Relaxed structures from a DFT study of gaseous TaF4(OtBu); name: (tert-butoxo)tetrafluorotantalum

They can include metastable forms and fragments. An ion may have rearranged or come apart. Learned potentials proposed many of the starting structures.

The neutral form of TaF4(OtBu) (4 C, 4 F, 9 H, 1 O and 1 Ta atoms, singlet), relaxed in ωB97X-D3(BJ):
19
pbc="F F F"
Ta 1.926 -1.534 -0.283
F 1.621 -2.952 -1.494
F 2.071 -2.825 1.07
F 2.689 -0.311 0.951
F 3.125 -0.825 -1.539
C -1.952 0.042 -0.64
C -0.605 0.342 0.008
C -0.693 0.364 1.531
C 0.026 1.616 -0.544
O 0.274 -0.76 -0.353
H -2.669 0.842 -0.404
H -2.355 -0.911 -0.266
H -1.847 -0.025 -1.733
H 0.3 0.533 1.973
H -1.361 1.176 1.857
H -1.094 -0.589 1.908
H 1.016 1.784 -0.093
H -0.611 2.483 -0.313
H 0.138 1.549 -1.637

The cation of TaF4(OtBu) (4 C, 4 F, 9 H, 1 O and 1 Ta atoms, charge +1, doublet), relaxed in ωB97X-D3(BJ):
19
pbc="F F F"
Ta -1.374 -0.471 1.214
F -1.928 1.263 0.867
F -2.274 -1.5 -0.011
F 0.022 -1.54 1.801
F -2.51 -0.801 2.614
C -0.142 0.999 3.074
C 0.583 -0.077 -1.376
C 1.768 0.763 -1.687
C 0.047 -1.021 -2.391
O 0.049 0.02 -0.252
H -0.963 1.685 3.304
H 0.641 1.336 2.384
H 0.099 0.201 3.785
H 2.487 0.212 -2.311
H 2.24 1.152 -0.776
H 1.405 1.614 -2.293
H 0.701 -1.913 -2.371
H -0.982 -1.33 -2.173
H 0.13 -0.592 -3.401

The anion of TaF4(OtBu) (4 C, 4 F, 9 H, 1 O and 1 Ta atoms, charge -1, doublet), relaxed in ωB97X-D3(BJ):
19
pbc="F F F"
Ta 1.45 1.545 1.368
F 3.351 1.96 1.348
F -0.411 1.511 2.044
F 1.202 3.458 1.245
F 2.001 -0.127 2.201
C 0.144 -1.043 -1.78
C -0.263 -0.335 -0.481
C -0.404 -1.361 0.65
C -1.58 0.425 -0.683
O 0.764 0.605 -0.196
H 0.277 -0.303 -2.585
H -0.619 -1.776 -2.094
H 1.101 -1.569 -1.636
H -1.162 -2.12 0.389
H 0.559 -1.863 0.83
H -0.704 -0.863 1.583
H -1.465 1.161 -1.495
H -1.842 0.962 0.24
H -2.4 -0.266 -0.948

The neutral form of TaF3(OtBu) (4 C, 3 F, 9 H, 1 O and 1 Ta atoms, doublet), relaxed in ωB97X-D3(BJ):
18
pbc="F F F"
Ta -0.028 -1.098 -2.417
F -0.039 -2.942 -2.829
F -1.809 -0.829 -2.974
F 1.74 -0.841 -3.021
C 1.041 1.433 0.67
C 0.006 0.332 0.449
C -1.399 0.797 0.827
C 0.389 -0.95 1.187
O -0.005 0.045 -0.958
H 2.037 1.094 0.346
H 0.774 2.331 0.093
H 1.092 1.703 1.736
H -1.446 1.047 1.898
H -2.136 0.006 0.62
H -1.675 1.69 0.246
H 0.417 -0.776 2.274
H 1.384 -1.297 0.868
H -0.345 -1.747 0.986

The cation of TaF3(OtBu) (4 C, 3 F, 9 H, 1 O and 1 Ta atoms, charge +1, singlet), relaxed in ωB97X-D3(BJ):
18
pbc="F F F"
Ta -0.026 -0.938 -2.533
F -0.031 -2.767 -2.485
F -1.54 -0.311 -3.345
F 1.467 -0.318 -3.388
C 1.061 1.295 0.553
C 0.007 0.202 0.558
C -1.402 0.717 0.789
C 0.37 -0.989 1.426
O -0.003 -0.339 -0.869
H 2.053 0.893 0.295
H 0.797 2.102 -0.146
H 1.122 1.727 1.562
H -1.46 1.13 1.808
H -2.142 -0.092 0.709
H -1.655 1.521 0.083
H 0.389 -0.663 2.476
H 1.367 -1.379 1.174
H -0.375 -1.793 1.334

The anion of TaF3(OtBu) (4 C, 3 F, 9 H, 1 O and 1 Ta atoms, charge -1, singlet), relaxed in ωB97X-D3(BJ):
18
pbc="F F F"
Ta 0.158 -0.873 -2.565
F 0.552 -1.154 -4.434
F -1.146 -2.286 -2.644
F 1.489 0.53 -2.581
C 1.337 0.602 0.719
C -0.099 0.097 0.525
C -1.084 1.273 0.555
C -0.458 -0.93 1.607
O -0.2 -0.529 -0.721
H 2.039 -0.246 0.676
H 1.602 1.293 -0.095
H 1.452 1.114 1.69
H -1.055 1.795 1.527
H -2.108 0.907 0.376
H -0.833 1.987 -0.245
H -0.398 -0.488 2.617
H 0.233 -1.785 1.552
H -1.48 -1.306 1.442
